Relaxed surfaces of GeGa2S (I-42d)

Miller indices refer to the conventional cell with roughly a = 5.5 Å, c = 11.0 Å. A slab's termination, or an adsorbate's site, needn't be the most stable one. Unless it was free, the lattice is the bulk crystal's, which may come from another functional.

A (110) slab (12 Ga, 6 Ge and 6 S atoms), relaxed in r2SCAN+rVV10:
24
Lattice="6.8765 0 0 -2.3805 6.4513 0 0 0 23.813" pbc="T T F"
Ge -1.065 3.026 6.456
S 3.397 0.063 7.063
Ga 3.677 2.396 7.442
Ga -0.95 5.29 7.409
Ga -0.117 2.525 8.71
S 6.83 0.04 8.877
Ge 2.143 3.306 9.036
Ga 2.153 5.703 8.999
S 5.58 3.279 10.817
Ga -1.259 5.698 10.917
Ge 3.395 0.069 10.961
Ga 3.264 2.473 11.004
Ga -0.174 2.473 12.809
Ge 6.833 0.069 12.852
Ga 2.179 5.698 12.896
S 2.142 3.279 12.996
Ge 5.582 3.306 14.777
Ga -1.285 5.703 14.814
S 3.392 0.04 14.936
Ga 3.322 2.525 15.103
Ga 0.238 2.396 16.371
Ga 2.488 5.29 16.404
S 6.835 0.063 16.75
Ge 2.373 3.026 17.357

A (102) slab (24 Ga, 12 Ge and 12 S atoms), relaxed in r2SCAN+rVV10:
48
Lattice="5.5602 0 0 0 15.8422 0 0 0 23.8844" pbc="T T F"
Ge 2.955 9.886 6.418
Ge 2.994 5.914 6.512
S 2.772 13.952 6.996
S 2.754 1.972 7.064
Ga 1.741 7.948 7.279
Ga 1.685 11.763 7.308
Ga 1.738 4.106 7.516
Ga 1.65 0 7.595
Ga 4.075 9.849 8.628
Ga 3.946 5.954 8.816
Ge 5.448 11.833 8.87
Ga 4.138 13.842 8.924
S 5.49 7.893 8.956
Ge 5.384 0.036 9.092
Ga 4.071 2.039 9.084
S 5.479 3.968 9.055
S 2.696 9.901 10.818
Ge 2.717 5.978 10.905
Ga 1.276 11.846 10.859
S 2.688 13.879 10.916
Ga 1.326 0.075 11.01
Ga 1.284 7.914 10.985
Ge 2.695 2.052 11.055
Ga 1.317 4.028 11.114
Ga 4.097 9.92 12.77
Ge 5.475 11.896 12.83
Ga 4.065 6.034 12.9
Ga 4.106 13.874 12.874
S 5.468 0.069 12.968
Ga 4.056 2.102 13.025
Ge 5.497 7.97 12.979
S 5.476 4.047 13.066
S 2.699 9.98 14.83
Ga 1.291 11.909 14.801
Ge 2.604 13.912 14.793
S 2.71 6.055 14.929
Ga 1.358 0.106 14.96
Ge 2.667 2.115 15.014
Ga 1.166 7.994 15.069
Ga 1.295 4.1 15.257
Ga 4.43 13.948 16.289
Ga 4.518 9.842 16.369
Ga 4.465 2.185 16.576
Ga 4.521 6 16.605
S 5.534 11.976 16.821
S 5.552 15.838 16.888
Ge 0.214 8.034 17.373
Ge 0.174 4.062 17.466

A (211) slab (20 Ga, 10 Ge and 10 S atoms), relaxed in r2SCAN+rVV10 with the first 14 atoms held:
40
Lattice="6.8765 0 0 0.1326 10.4451 0 0 0 25.7511" pbc="T T F"
Ga 4.715 9.737 10.903
Ge 5.819 5.237 11.22
Ga 3.55 5.976 11.496
Ge 4.629 1.508 11.827
Ga 2.36 2.231 12.144
S 3.571 8.225 12.434
Ga 1.277 8.981 12.764
S 2.381 4.497 13.041
Ga 0.087 5.269 13.331
Ge 1.19 0.768 13.648
Ga 5.798 1.507 13.924
Ge 0.133 7.485 14.255
Ga 4.74 8.207 14.572
S 5.819 3.757 14.862
Ge 6.852 9.694 6.752
S 6.051 7.461 7.536
Ga 4.88 0.551 7.724
S 4.688 2.865 8.109
Ga 3.888 7.54 8.264
Ge 3.354 9.746 8.866
Ga 2.713 3.628 9
Ga 1.03 10.295 8.951
Ge 2.378 5.988 9.317
Ga 6.932 6.743 9.633
S 1.116 2.173 9.883
Ga 5.752 3.011 10.309
S 6.974 8.922 10.67
Ga 3.584 4.538 15.291
S 4.628 0.035 15.43
Ga 2.313 0.748 15.789
Ge 3.598 6.795 16.178
Ga 1.329 7.505 16.361
Ge 2.263 3.033 16.675
Ga 6.826 3.719 17.232
S 1.462 9.675 17.278
Ga 5.34 7.667 17.637
Ga 6.034 10.215 17.651
S 0.152 6.092 17.928
Ga 3.99 2.601 18.246
Ge 6.117 1.962 19.017

A (103) slab (32 Ga, 16 Ge and 16 S atoms), relaxed in r2SCAN+rVV10:
64
Lattice="5.5602 0 0 0 20.1384 0 0 0 26.4012" pbc="T T F"
Ge 0.316 10.909 6.885
Ge 3.814 1.66 7.205
Ga 5.119 8.75 7.712
Ga 1.898 3.021 8.131
S 2.655 5.243 8.109
Ga 4.505 12.562 8.085
S 0.015 14.779 8.141
Ga 1.152 6.957 8.735
S 5.513 18.577 8.867
Ga 4.43 16.534 9.044
Ga 3.863 0.167 9.055
S 2.9 8.647 9.117
Ga 1.488 10.569 9.056
Ge 5.291 2.639 9.202
Ge 2.743 12.493 9.702
Ga 4.026 4.627 9.965
Ga 1.36 14.416 10.053
Ge 2.596 16.4 10.534
Ge 5.433 6.41 10.691
Ga 1.238 18.354 10.862
S 2.605 0.144 11.101
Ga 4.056 8.293 11.176
Ga 1.007 2.048 11.291
S 5.5 10.224 11.308
Ga 4.066 12.077 11.679
S 2.558 3.989 11.852
S 5.475 14.07 12.034
Ga 4.095 16.048 12.428
Ga 1.246 5.942 12.563
Ge 5.444 17.994 12.8
Ge 2.603 7.874 13.049
Ga 4.027 19.92 13.14
Ga 1.247 9.837 13.261
Ge 5.383 1.744 13.353
Ge 2.663 11.763 13.601
Ga 4.026 3.676 13.838
Ga 1.315 13.709 13.973
S 2.695 15.687 14.367
S 5.339 5.63 14.549
Ga 1.286 17.68 14.722
Ga 3.787 7.571 15.11
S 2.72 19.533 15.093
Ga 1.276 1.326 15.225
S 5.385 9.475 15.301
Ga 4.018 11.403 15.539
Ge 2.653 3.209 15.71
Ge 5.376 13.357 15.867
Ga 4.14 15.341 16.349
Ga 1.246 4.991 16.436
Ge 5.523 17.264 16.7
Ge 2.511 6.98 17.2
S 0.119 0.972 17.284
Ga 1.083 9.451 17.346
Ga 4.268 19.188 17.345
Ga 1.65 13.223 17.357
S 2.733 11.18 17.534
Ga 3.933 2.661 17.666
S 5.435 4.375 18.292
Ga 4.678 6.597 18.27
S 2.795 14.978 18.26
Ga 1.725 17.195 18.316
Ga 2.339 0.868 18.689
Ge 1.034 7.958 19.197
Ge 3.096 18.848 19.516
